Relaxed surfaces of Tl2OsO6 (P42/mnm)

Miller indices refer to the conventional cell with roughly a = 5.0 Å, c = 10.0 Å. A slab's termination, or an adsorbate's site, needn't be the most stable one. Unless it was free, the lattice is the bulk crystal's, which may come from another functional.

A (001) slab (24 O, 4 Os and 8 Tl atoms), relaxed in r2SCAN:
36
Lattice="4.8634 0 0 0 4.8634 0 0 0 33.2292" pbc="T T F"
Tl 0.486 4.183 6.748
O 1.506 1.498 7.684
O 3.226 3.555 7.924
Os 2.382 2.371 8.925
O 0.976 3.642 9.018
O 3.76 1.281 9.071
O 1.534 1.537 10.42
O 3.14 3.429 10.565
Tl 0.004 4.753 10.638
Tl 2.429 2.398 12.341
O 4.092 0.967 12.556
O 0.971 4.053 12.589
Os 0.041 0.031 14.031
O 1.392 1.389 14.022
O 3.65 3.658 14.094
O 4.122 0.997 15.53
O 1.047 4.091 15.467
Tl 2.371 2.32 15.815
Tl 0.069 4.752 17.385
O 1.394 1.66 17.733
O 3.183 3.429 17.669
O 3.654 1.227 19.106
Os 2.399 2.462 19.168
O 1.048 3.821 19.178
O 1.47 1.621 20.611
O 3.212 3.399 20.643
Tl 0.012 4.83 20.859
O 4.164 0.997 22.635
Tl 2.437 2.321 22.562
O 0.907 3.969 22.78
O 3.544 3.713 24.128
O 1.464 1.211 24.182
Os 0.058 4.803 24.275
O 4.078 1.123 25.275
O 0.934 3.93 25.516
Tl 1.955 1.751 26.452
